Relaxed structures: amorphous SiO2/HfO2 with an oxide layer of 75% W and 25% Cs

Each slab has the added oxide between SiO2 below and HfO2 above. Learned potentials melted, quenched and relaxed it. DFT then relaxed only its middle, for up to 12 steps.

A slab (Cs2Hf24O115Si24W6), relaxed in r2SCAN:
171
Lattice="10.5 0 0 0 10.5 0 0 0 31" pbc="T T F"
O 9.397 2.346 5.386
O 0.727 4.237 5.42
O 8.346 4.826 5.393
Si 9.644 3.925 5.788
O 1.41 1.772 5.856
O 10.32 10.194 5.877
O 6.551 6.678 6
O 3.377 3.662 6.064
Si 10.37 1.303 6.172
Si 1.814 3.294 6.266
O 2.364 9.515 6.381
Si 7.235 5.285 6.51
O 4.699 8.564 6.605
O 6.019 4.172 6.655
Si 0.819 9.331 6.832
O 4.219 6.012 6.925
Si 4.443 4.417 7.048
Si 5.361 7.169 6.992
O 0.429 7.787 7.16
O 9.6 4.135 7.375
Si 3.451 9.07 7.509
O 9.992 1.498 7.754
O 1.483 3.366 7.864
O 7.773 5.666 8.019
O 2.749 7.837 8.347
O 0.869 9.965 8.332
Si 0.24 4.218 8.494
Si 1.226 7.245 8.509
O 5.928 7.349 8.52
O 4.053 10.207 8.512
O 4.112 3.984 8.572
O 0.948 5.666 8.605
Si 10.428 0.563 9.007
Si 7.196 6.636 9.213
O 9.248 10.18 9.636
O 8.162 7.789 9.839
O 3.863 1.669 9.882
O 9.918 4.058 9.873
O 0.795 7.87 9.9
Si 3.759 3.249 9.972
Si 4.049 0.1 10.074
O 0.598 1.486 10.141
O 6.73 5.686 10.443
O 2.267 3.474 10.627
Si 8.791 9.042 10.697
O 5.439 10.19 10.762
O 4.881 3.62 11.069
O 2.891 10.084 11.117
Si 1.181 2.446 11.303
Si 10.03 4.669 11.388
O 0.573 5.856 11.471
Si 0.696 7.467 11.46
O 7.833 9.932 11.635
O 9.883 8.427 11.745
O 8.718 5.313 12.046
Si 7.123 5.571 12.008
O 0.088 3.334 12.136
Si 6.374 10.449 12.063
O 2.101 7.683 12.247
O 6.339 1.593 12.318
Si 5.591 3.05 12.399
O 1.717 1.482 12.478
Si 2.565 0.107 12.625
O 6.556 6.927 12.72
O 6.617 4.235 12.778
O 6.045 9.512 13.33
O 3.919 0.56 13.384
O 4.527 3.04 13.624
O 1.768 9.681 13.693
O 0.419 7.356 13.808
Si 2.073 8.055 13.89
O 3.835 8.052 13.875
W 5.586 7.762 14.148
Si 4.053 1.751 14.473
O 8.408 6.718 14.939
O 5.407 6.262 14.985
Cs 10.367 1.296 15.107
W 10.063 6.918 15.338
O 2.736 1.991 15.397
O 1.994 7.673 15.563
O 5.04 1.465 15.726
O 0.019 5.189 15.722
O 6.135 8.64 15.778
O 9.799 8.799 16.039
Cs 6.798 4.011 16.143
W 3.658 1.758 17.162
O 0.039 6.969 17.292
O 3.999 8.536 17.335
O 0.37 3.175 17.372
Hf 2.205 7.556 17.58
W 5.763 8.203 17.57
O 3.967 3.37 17.692
O 7.815 8.104 17.671
O 2.07 1.026 17.763
W 0.203 4.824 17.784
O 1.924 5.549 17.841
O 8.826 5.166 17.891
O 5.573 6.465 17.859
W 9.543 8.639 17.875
O 4.811 0.697 18.084
O 9.165 10.353 18.318
O 1.018 8.995 18.352
O 5.955 9.15 19.136
O 9.559 7.531 19.515
O 6.771 4.35 19.613
O 3.513 6.995 19.588
Hf 1.565 0.633 19.709
O 10.464 4.747 19.681
O 10.356 1.944 19.808
Hf 8.47 5.56 19.848
O 3.308 1.815 19.894
Hf 5.166 5.756 19.909
O 6.871 1.411 19.955
O 6.848 6.826 20.015
Hf 4.922 0.434 20.122
Hf 8.806 0.629 20.226
O 3.034 9.801 20.213
O 0.136 10.031 20.711
Hf 6.787 3.027 21.23
O 4.857 4.208 21.165
O 8.273 9.482 21.235
Hf 10.475 3.287 21.334
Hf 3.365 8.13 21.259
Hf 3.21 3.065 21.449
O 8.579 4.195 21.366
Hf 10.162 8.224 21.356
Hf 6.75 8.252 21.397
O 1.694 4.273 21.494
O 5.133 9.439 21.539
O 1.501 7.442 21.723
O 1.543 1.682 21.778
O 5.078 1.723 21.803
O 5.006 6.862 21.757
O 8.585 1.777 21.853
O 8.59 6.94 21.851
O 3.298 2.889 23.459
O 6.798 2.891 23.46
O 10.292 2.893 23.462
O 3.297 8.141 23.471
O 6.799 8.143 23.473
O 10.291 8.145 23.474
O 3.299 0.362 23.657
O 6.801 0.363 23.66
O 10.299 0.365 23.66
O 3.3 5.616 23.663
O 6.802 5.616 23.665
O 10.3 5.618 23.667
Hf 1.549 1.478 23.942
Hf 5.051 1.478 23.943
Hf 8.549 1.481 23.945
Hf 1.55 6.731 23.957
Hf 5.052 6.729 23.956
Hf 8.55 6.734 23.96
Hf 3.3 4.14 25.045
Hf 6.801 4.14 25.048
Hf 10.3 4.142 25.049
Hf 3.3 9.396 25.052
Hf 6.8 9.396 25.054
Hf 10.299 9.398 25.055
O 1.549 2.848 25.413
O 5.05 2.847 25.415
O 8.548 2.848 25.42
O 1.547 8.101 25.427
O 5.049 8.101 25.428
O 8.547 8.102 25.435
O 1.551 0.043 25.474
O 5.048 0.043 25.474
O 8.55 0.045 25.477
O 1.553 5.288 25.479
O 5.05 5.287 25.478
O 8.551 5.289 25.48

A slab (Cs2Hf24O115Si24W6), relaxed in r2SCAN:
171
Lattice="10.5 0 0 0 10.5 0 0 0 31" pbc="T T F"
O 9.19 0.723 5.448
O 6.332 1.3 5.427
O 3.861 0.31 5.59
O 1.359 10.039 5.673
O 3.289 8.157 5.854
O 3.444 5.372 6.006
Si 7.74 1.018 6.201
Si 2.856 9.693 6.236
Si 10.483 0.13 6.319
Si 4.929 1.329 6.281
O 4.402 2.863 6.361
Si 3.821 6.833 6.633
O 5.456 6.79 6.65
O 7.414 4.981 6.92
O 1.947 3.514 7.006
Si 3.469 4.04 6.956
O 8.003 7.577 7.016
O 7.447 10.14 6.983
O 0.426 1.409 7.189
O 7.867 2.301 7.188
O 9.841 3.925 7.154
O 9.927 9.384 7.192
Si 6.879 6.454 7.345
Si 0.567 2.962 7.58
Si 8.284 3.799 7.616
Si 8.409 9.022 7.621
O 5.157 0.792 7.814
O 3.045 9.826 7.866
O 3.082 6.84 8.111
O 3.98 4.497 8.461
O 5.314 8.679 8.634
Si 4.472 10.071 8.64
O 6.716 6.516 8.964
O 0.556 2.949 9.198
O 8.104 3.951 9.207
O 8.279 9.181 9.213
Si 3.36 5.744 9.28
Si 5.664 7.475 9.717
O 2.131 5.032 10.046
O 4.164 0.081 10.146
Si 1.608 3.48 10.34
O 4.393 6.58 10.25
O 2.831 2.41 10.424
Si 7.967 8.753 10.724
Si 8.097 3.502 10.767
O 8.617 1.987 10.898
O 9.112 7.643 11.032
O 6.469 8.115 10.953
Si 3.583 1.191 11.19
O 6.566 3.603 11.351
O 7.984 10.046 11.624
O 9.014 4.482 11.708
O 0.944 3.606 11.801
O 0.95 8.779 11.792
O 10.329 0.735 12.044
O 2.508 0.406 12.145
O 4.799 1.751 12.08
Si 10.307 7.647 12.092
Si 8.632 0.922 12.202
O 0.443 6.188 12.265
Si 10.419 4.65 12.49
Si 1.054 10.293 12.457
Si 6.082 2.633 12.569
O 7.361 1.732 12.984
O 9.599 8.123 13.492
Cs 4.149 7.583 13.574
O 7.426 6.182 13.678
O 8.81 0.169 13.898
O 5.631 3.493 13.88
O 10.425 4.375 14.093
O 0.849 9.995 14.083
O 3.025 4.074 14.264
O 6.987 8.759 14.385
Si 9.834 9.476 14.395
O 5.708 0.592 14.88
W 7.885 7.198 14.968
W 4.393 3.819 15.268
W 7.228 10.463 15.321
O 9.509 6.419 15.483
Si 9.96 4.87 15.583
O 9.169 9.078 15.777
O 8.141 1.408 16.077
O 8.811 3.896 16.071
O 2.747 8.849 16.072
O 4.351 5.363 16.194
O 3.843 2.416 16.283
O 6.839 6.671 16.287
Cs 0.759 1.637 16.43
O 6.285 3.9 16.51
O 0.619 4.922 16.755
O 6.84 9.681 16.896
W 7.672 2.843 17.296
W 3.273 8.646 17.691
O 2.289 6.822 17.801
Hf 5.805 5.456 17.863
O 4.771 7.525 17.858
O 4.306 10.162 17.898
O 6.392 1.734 17.951
Hf 4.214 1.77 18.224
O 9.099 2.73 18.429
W 0.883 5.902 18.394
O 9.877 6.789 18.548
Hf 6.442 8.773 18.625
O 4.484 3.734 18.652
O 7.282 4.243 18.727
O 7.154 6.959 18.833
O 2.337 1.665 18.944
O 1.958 9.093 18.903
O 1.234 4.384 19.387
O 8.045 9.156 19.759
O 5.324 5.607 19.887
O 5.039 8.917 20.123
O 4.869 1.641 20.198
O 1.268 6.713 20.243
Hf 8.408 3.468 20.344
O 8.257 1.521 20.451
Hf 8.453 7.07 20.508
Hf 4.718 3.768 20.665
O 0.156 0.062 20.802
Hf 1.489 1.594 20.752
O 9.229 5.288 20.785
Hf 1.376 8.856 20.831
Hf 4.781 7.027 21.09
O 2.708 0.015 21.264
Hf 1.445 4.982 21.323
Hf 8.528 10.383 21.287
Hf 4.795 0.068 21.354
O 10.489 3.027 21.414
O 6.589 3.478 21.43
O 3.393 5.338 21.37
O 2.887 2.959 21.513
O 9.941 8.204 21.494
O 6.712 7.44 21.558
O 3.094 8.043 21.614
O 6.633 10.271 21.898
O 1.371 1.407 23.153
O 4.867 1.408 23.155
O 8.37 1.407 23.155
O 1.371 6.658 23.158
O 4.869 6.657 23.159
O 8.367 6.659 23.158
O 1.368 3.929 23.346
O 8.37 3.93 23.349
O 1.369 9.179 23.349
O 4.872 9.182 23.348
O 4.869 3.93 23.351
O 8.368 9.179 23.352
Hf 3.118 2.812 23.639
Hf 6.619 2.812 23.639
Hf 10.119 2.811 23.639
Hf 3.12 8.062 23.642
Hf 6.618 8.06 23.645
Hf 10.119 8.061 23.643
Hf 1.37 0.146 24.735
Hf 4.87 0.146 24.736
Hf 8.37 0.145 24.738
Hf 1.369 5.395 24.737
Hf 4.868 5.396 24.74
Hf 8.369 5.396 24.738
O 3.118 1.435 25.112
O 6.62 1.43 25.106
O 10.119 1.431 25.108
O 3.119 6.686 25.114
O 6.616 6.681 25.114
O 10.119 6.682 25.112
O 3.116 4.244 25.166
O 6.62 4.24 25.168
O 10.119 4.242 25.166
O 3.12 9.496 25.165
O 6.618 9.49 25.173
O 10.12 9.492 25.169

A slab (Cs2Hf24O115Si24W6), relaxed in r2SCAN:
171
Lattice="10.5 0 0 0 10.5 0 0 0 31" pbc="T T F"
O 3.067 4.83 5.379
O 4.667 7.1 5.447
O 5.625 4.54 5.499
O 2.52 8.545 5.574
O 5.421 1.825 5.759
O 1.335 2.779 5.788
O 0.708 10.421 5.831
Si 4.436 5.567 5.893
O 0.04 7.7 5.909
O 4.965 9.688 5.891
O 9.241 5.176 6.019
Si 4.02 8.399 6.183
O 3.071 0.876 6.28
O 7.597 3.036 6.258
Si 1.106 8.886 6.291
Si 1.522 1.25 6.394
Si 5.995 3.208 6.364
Si 2.011 4.146 6.421
Si 4.64 0.647 6.525
Si 10.241 6.297 6.686
O 1.077 5.396 6.875
Si 8.636 4.002 6.989
O 4.352 5.691 7.513
O 9.753 3.099 7.729
O 2.792 3.655 7.774
O 3.855 8.33 7.813
O 1.115 1.322 7.939
O 5.402 3.393 7.888
O 1.316 8.785 7.918
O 5.012 0.699 8.109
O 7.817 4.798 8.145
O 9.558 6.74 8.106
Si 4.153 4.334 8.373
Si 10.461 2.067 8.747
Si 2.661 8.774 8.835
Si 8.626 5.834 9.074
Si 4.29 0.659 9.55
O 3.046 10.127 9.564
O 9.46 1.331 9.724
O 3.629 2.055 9.912
O 1.12 2.965 9.9
O 3.599 4.563 9.851
O 7.768 6.996 9.873
O 2.362 7.621 9.913
O 8.402 9.562 10.18
Si 2.676 3.264 10.414
O 10.212 7.612 10.395
O 8.626 4.777 10.454
O 5.437 0.247 10.576
Si 8.695 8.082 10.711
Si 8.939 0.388 10.969
Si 1.202 7.429 11.009
O 6.006 4.218 11.502
O 1.278 5.848 11.457
Si 7.45 4.861 11.552
O 7.663 1.091 11.688
Si 6.099 0.693 11.98
O 3.23 3.505 11.986
O 10.089 10.486 12.004
O 1.384 8.467 12.202
O 8.445 7.999 12.285
O 5.346 1.991 12.55
Si 4.787 3.491 12.546
O 7.85 5.548 12.894
O 5.914 9.996 12.996
O 6.087 7.412 13.201
W 1.075 5.486 13.293
Si 7.667 7.126 13.424
W 0.592 9.688 13.504
O 0.654 3.856 13.572
O 10.301 6.55 13.792
O 3.785 8.473 13.766
O 1.558 0.525 13.857
Si 5.373 8.743 13.871
O 4.946 4.165 13.997
O 2.585 6.108 14.107
O 9.754 9.568 14.653
Si 2.893 7.623 14.839
O 1.428 8.375 14.822
O 8.08 7.449 14.904
O 5.83 8.926 15.371
O 3.684 2.184 15.453
W 4.47 3.633 15.835
Hf 10.063 7.757 16.048
O 9.501 5.706 16.066
O 3.571 7.254 16.196
Hf 6.635 7.563 16.58
O 3.25 4.597 16.667
O 6.119 5.712 16.745
O 0.889 1.473 17.137
O 5.67 3.131 17.074
O 2.887 9.892 17.105
Cs 8.247 1.138 17.214
O 0.928 6.7 17.161
O 0.24 9.312 17.229
O 8.47 7.926 17.395
O 5.423 0.313 17.567
W 9.876 5.186 17.759
O 0.581 3.975 17.875
W 1.321 0.068 17.993
O 8.334 4.25 18.01
Hf 2.783 6.253 17.977
O 5.914 8.318 18.27
W 4.322 9.756 18.357
Hf 6.327 4.579 18.511
O 3.536 7.947 18.715
O 2.98 0.535 19.18
O 4.499 5.425 19.183
O 9.741 6.327 19.23
Hf 8.133 8.05 19.521
O 0.412 0.18 19.584
O 7.808 10.002 19.581
O 1.847 5.727 19.656
O 7.003 6.19 19.661
O 6.869 3.581 20.186
Hf 5.106 7.383 20.165
O 4.779 9.759 20.172
O 3.482 2.98 20.868
O 9.476 8.296 20.916
Cs 0.089 2.982 20.97
Hf 0.432 6.637 20.999
Hf 3.648 1.068 21.132
O 6.737 8.225 21.127
Hf 3.429 5.046 21.22
O 3.621 7.051 21.209
O 1.397 8.291 21.275
Hf 7.09 10.181 21.442
Hf 7.255 4.959 21.492
Hf 0.252 9.84 21.485
O 1.878 0.632 21.928
O 5.445 5.601 21.884
O 9.064 5.723 21.864
O 8.926 0.406 21.96
O 5.518 0.855 21.953
O 1.698 5.486 22.072
O 0.174 4.496 23.617
O 3.671 4.494 23.618
O 7.171 4.495 23.616
O 0.173 9.746 23.615
O 3.671 9.745 23.616
O 7.173 9.745 23.613
O 0.174 1.773 23.81
O 3.673 1.772 23.811
O 7.172 1.772 23.809
O 0.173 7.023 23.81
O 3.673 7.021 23.813
O 7.174 7.022 23.809
Hf 1.922 0.659 24.1
Hf 5.422 0.659 24.099
Hf 8.923 0.66 24.098
Hf 1.922 5.908 24.102
Hf 5.423 5.908 24.101
Hf 8.923 5.909 24.101
Hf 0.174 3.244 25.199
Hf 3.673 3.244 25.201
Hf 7.173 3.244 25.2
Hf 0.173 8.496 25.2
Hf 3.674 8.494 25.201
Hf 7.174 8.495 25.197
O 1.924 2.097 25.624
O 5.423 2.099 25.624
O 8.922 2.097 25.623
O 1.92 4.539 25.576
O 5.422 4.54 25.576
O 8.923 4.538 25.573
O 1.923 7.348 25.626
O 5.424 7.35 25.623
O 8.923 7.348 25.625
O 1.921 9.79 25.574
O 5.424 9.79 25.573
O 8.921 9.789 25.571

A slab (Cs2Hf24O115Si24W6), relaxed in r2SCAN:
171
Lattice="10.5 0 0 0 10.5 0 0 0 31" pbc="T T F"
O 4.816 9.271 5.367
O 5.303 1.534 5.494
O 2.946 6.941 5.591
O 7.318 10.379 5.579
O 1.127 8.597 5.682
O 5.71 4.229 5.795
Si 5.718 0.02 5.941
O 1.994 0.681 6.011
O 5.503 6.865 6.075
Si 4.252 7.87 6.083
O 0.053 6.23 6.158
O 3.381 3.003 6.342
O 7.854 5.862 6.293
Si 1.434 7.113 6.277
O 9.991 10.393 6.285
Si 5.011 2.874 6.376
O 0.699 2.908 6.451
Si 1.025 9.971 6.51
Si 8.499 0.38 6.591
O 8.59 2.023 6.568
Si 6.28 5.552 6.582
Si 2.096 2.129 6.767
Si 9.253 5.872 7.126
Si 9.8 2.844 7.298
O 5.594 0.103 7.564
O 3.852 8.416 7.55
O 9.397 4.352 7.664
O 5.571 2.79 7.92
O 1.685 7.072 7.896
O 1.512 9.627 8.04
O 8.112 10.235 8.034
O 6.005 5.307 8.183
O 2.183 1.842 8.371
O 9.069 6.907 8.389
Si 2.499 8.381 8.432
O 10.091 1.973 8.635
Si 6.66 10.375 8.746
Si 5.738 3.947 9.059
Si 0.984 1.91 9.448
O 6.129 9.039 9.472
O 6.888 0.98 9.887
O 4.35 4.018 9.925
O 3.035 8.232 9.91
O 6.894 3.696 10.144
Si 9.172 7.024 10.078
O 0.879 0.62 10.406
O 1.114 3.222 10.391
O 10.449 7.93 10.646
O 7.756 7.561 10.728
O 9.339 5.598 10.825
Si 6.472 8.525 10.96
Si 3.51 7.578 11.3
Si 7.404 0.759 11.414
O 3.491 5.975 11.386
Si 4.038 4.468 11.46
O 8.995 0.945 11.592
O 5.071 7.978 11.606
Si 0.083 0.694 11.828
Si 6.78 3.463 11.758
O 6.916 9.793 11.882
Si 1.298 3.319 12.011
Si 0.675 8.273 12.118
O 6.554 1.905 12.194
O 2.899 3.581 12.215
O 2.312 8.135 12.241
O 8.241 3.76 12.314
O 5.464 4.298 12.267
Si 9.321 4.964 12.33
O 0.325 9.795 12.542
O 0.816 1.896 12.644
O 0.338 4.462 12.604
O 0.067 7.359 13.263
O 8.691 5.815 13.552
O 7.739 8.312 14.145
Cs 4.185 0.706 14.165
W 9.11 7.38 14.555
O 2.272 5.696 15.517
O 10.184 8.696 15.484
O 2.422 2.658 15.638
O 9.413 2.683 15.653
Cs 5.981 5.618 16.067
O 5.893 2.584 16.186
O 8.854 6.713 16.21
O 5.633 10.432 16.712
W 2.321 5.875 17.219
W 9.248 2.533 17.343
W 2.292 2.66 17.346
W 9.947 8.269 17.316
W 5.797 1.461 17.498
O 0.719 6.866 17.548
O 3.639 6.983 17.455
O 7.874 1.371 17.615
O 0.65 1.796 17.558
O 3.542 4.27 17.6
O 3.855 1.636 17.713
O 8.267 4.029 17.673
O 1.071 4.206 17.728
O 8.299 8.98 17.659
O 0.592 9.533 17.775
O 5.95 2.839 19.17
O 5.995 0.261 19.389
O 9.595 2.842 19.422
O 9.695 8.034 19.384
O 2.462 2.942 19.522
O 6.027 5.372 19.528
O 5.967 8.239 19.53
O 2.46 5.499 19.573
O 2.562 8.248 19.608
O 9.522 0.076 19.712
O 2.55 0.196 19.664
Hf 4.244 4.194 19.738
Hf 7.77 4.205 19.746
O 9.508 5.351 19.676
Hf 7.78 9.362 19.69
Hf 0.739 4.179 19.886
Hf 4.256 9.342 19.944
Hf 0.853 9.446 19.907
Hf 6.027 1.552 21.014
Hf 6.039 6.805 21.032
Hf 9.508 1.524 21.069
Hf 2.515 1.585 21.085
O 7.728 2.722 21.138
Hf 2.517 6.849 21.098
Hf 9.556 6.798 21.075
O 4.318 2.727 21.178
O 7.839 7.956 21.158
O 0.737 2.713 21.32
O 4.263 5.424 21.441
O 0.758 7.983 21.364
O 4.298 7.956 21.401
O 0.79 0.217 21.546
O 4.351 0.173 21.509
O 7.672 0.176 21.458
O 0.798 5.447 21.535
O 7.733 5.444 21.497
O 2.523 1.335 23.181
O 6.019 1.332 23.182
O 9.523 1.331 23.187
O 2.525 6.585 23.188
O 6.02 6.582 23.191
O 9.52 6.581 23.191
O 2.518 4.058 23.383
O 6.019 4.057 23.382
O 9.524 4.054 23.382
O 2.519 9.31 23.386
O 6.021 9.304 23.381
O 9.52 9.305 23.378
Hf 0.77 5.17 23.675
Hf 4.269 5.172 23.676
Hf 7.772 5.171 23.673
Hf 0.769 10.421 23.668
Hf 4.272 10.419 23.669
Hf 7.77 10.42 23.668
Hf 2.52 2.582 24.768
Hf 6.018 2.584 24.766
Hf 9.521 2.585 24.769
Hf 2.52 7.835 24.772
Hf 6.021 7.833 24.773
Hf 9.521 7.837 24.77
O 0.778 1.289 25.141
O 4.272 1.289 25.14
O 7.763 1.292 25.138
O 0.776 6.542 25.145
O 7.772 6.541 25.146
O 0.768 3.729 25.201
O 4.266 3.729 25.196
O 7.772 3.731 25.193
O 4.271 6.538 25.15
O 0.766 8.982 25.195
O 4.272 8.979 25.194
O 7.771 8.983 25.194

A slab (Cs2Hf24O115Si24W6), relaxed in r2SCAN:
171
Lattice="10.5 0 0 0 10.5 0 0 0 31" pbc="T T F"
O 3.835 1.949 5.434
O 5.42 7.312 5.433
O 4.566 9.791 5.516
O 7.179 9.641 5.594
O 4.214 4.76 5.681
O 2.009 0.063 5.867
O 0.617 8.298 5.925
O 9.753 10.49 5.926
O 2.869 7.014 5.972
Si 5.799 8.831 5.999
Si 3.579 0.453 6.077
O 0.619 5.64 6.06
Si 4.319 6.324 6.176
O 7.817 1.751 6.283
Si 3.627 3.347 6.28
Si 8.202 0.136 6.406
Si 0.658 9.84 6.422
O 2.006 3.444 6.458
Si 1.352 7.005 6.52
O 9.778 3.491 6.568
Si 0.667 4.243 6.89
Si 8.435 2.931 7.268
O 5.976 8.555 7.592
O 3.978 0.544 7.655
O 4.425 3.103 7.676
O 7.401 4.099 7.791
O 4.625 6.351 7.779
O 0.725 9.852 8.031
O 8.092 10.269 8.001
O 1.272 7.04 8.154
Si 4.677 1.736 8.514
O 0.771 4.534 8.489
O 8.822 2.155 8.635
Si 5.634 7.336 8.605
O 9.18 6.009 8.653
O 6.238 1.427 8.838
Si 7.788 0.97 9.049
Si 0.247 5.988 8.976
Si 7.743 5.02 9.148
O 6.863 6.361 9.055
Si 1.077 9.873 9.597
O 5.036 8.156 9.839
O 3.839 1.791 9.927
O 2.657 9.577 9.909
O 6.308 4.243 10.112
O 0.436 0.741 10.314
O 8.747 4.355 10.331
O 0.691 6.078 10.535
O 0.323 8.741 10.502
O 8.181 0.561 10.562
Si 3.934 8.923 10.688
Si 9.613 0.883 11.284
Si 4.224 1.337 11.42
O 4.697 10.238 11.369
Si 5.89 4.034 11.612
O 3.5 7.687 11.678
Si 8.851 3.894 11.844
O 5.258 2.506 11.939
O 9.432 2.345 11.985
O 4.749 5.174 12.149
Si 0.568 5.982 12.107
Si 0.279 8.924 12.112
O 9.731 10.16 12.406
O 7.328 3.993 12.516
Si 3.631 6.312 12.539
O 3.087 1.208 12.602
O 9.978 4.858 12.599
O 2.092 5.734 12.703
O 0.012 7.435 12.724
O 1.674 9.447 12.763
Si 2.6 10.491 13.562
Cs 6.746 0.944 13.979
O 4.08 6.937 14.011
O 3.828 9.624 14.231
O 1.749 0.637 14.777
O 9.359 0.972 15.226
W 4.254 8.165 15.41
O 4.354 2.811 15.594
Cs 0.049 6.492 15.935
W 0.344 0.643 16.017
O 1.216 2.946 15.981
O 5.624 9.195 16.137
O 5.057 6.611 16.364
O 2.856 8.195 16.374
O 0.248 9.483 16.451
O 7.683 5.852 16.755
W 4.573 2.696 17.276
O 5.664 1.279 17.436
O 5.614 4.226 17.645
W 1.378 3.077 17.721
W 6.251 6.064 17.657
O 0.439 1.403 17.832
O 3.095 1.561 17.836
O 3.031 4.071 17.893
Hf 6.388 9.866 17.945
O 8.033 0.429 18.059
O 0.242 4.339 18.193
O 6.296 7.807 18.246
O 8.867 7.872 18.337
O 4.847 9.873 19.407
O 7.12 5.602 19.463
O 4.604 6.187 19.561
O 4.572 2.729 19.684
O 2.301 9.642 19.742
O 9.795 2.632 19.837
O 1.988 2.708 19.767
O 7.356 2.701 19.765
O 2.113 6.279 19.772
O 9.926 9.681 19.784
Hf 3.412 0.965 19.87
Hf 8.656 0.979 19.864
O 7.417 9.477 19.924
Hf 3.426 4.499 19.998
Hf 3.422 7.897 20.034
W 8.907 8.111 20.028
Hf 8.729 4.351 20.072
O 9.59 6.263 20.08
Hf 6.031 2.695 21.22
Hf 6.098 6.137 21.154
Hf 0.725 2.624 21.323
Hf 0.784 6.156 21.293
Hf 0.909 9.763 21.259
Hf 5.996 9.764 21.302
O 4.878 0.935 21.411
O 4.941 4.473 21.442
O 4.979 7.968 21.353
O 10.203 0.875 21.527
O 10.212 4.401 21.534
O 7.611 7.656 21.541
O 10.309 8.016 21.48
O 7.434 0.901 21.645
O 2.258 0.95 21.647
O 7.502 4.448 21.714
O 2.247 4.458 21.685
O 2.319 7.93 21.717
O 1.133 2.658 23.36
O 6.379 2.674 23.359
O 1.137 6.161 23.362
O 6.382 6.164 23.36
O 1.13 9.667 23.355
O 6.38 9.661 23.352
O 8.912 6.162 23.549
O 3.657 9.666 23.547
O 3.657 2.668 23.559
O 8.907 2.667 23.554
O 3.66 6.165 23.555
O 8.904 9.663 23.558
Hf 2.542 0.915 23.841
Hf 7.795 0.916 23.841
Hf 2.544 4.416 23.846
Hf 7.791 4.416 23.844
Hf 2.545 7.916 23.839
Hf 7.793 7.911 23.84
Hf 5.128 2.667 24.945
Hf 10.378 2.663 24.943
Hf 5.13 6.166 24.945
Hf 10.377 6.162 24.942
Hf 5.128 9.665 24.935
Hf 10.38 9.662 24.94
O 1.171 0.911 25.314
O 6.421 0.917 25.308
O 1.171 4.411 25.316
O 6.422 4.419 25.319
O 1.172 7.918 25.309
O 6.422 7.916 25.312
O 3.981 0.914 25.366
O 9.232 0.916 25.368
O 3.981 4.419 25.376
O 9.23 4.416 25.37
O 3.981 7.919 25.366
O 9.231 7.909 25.368
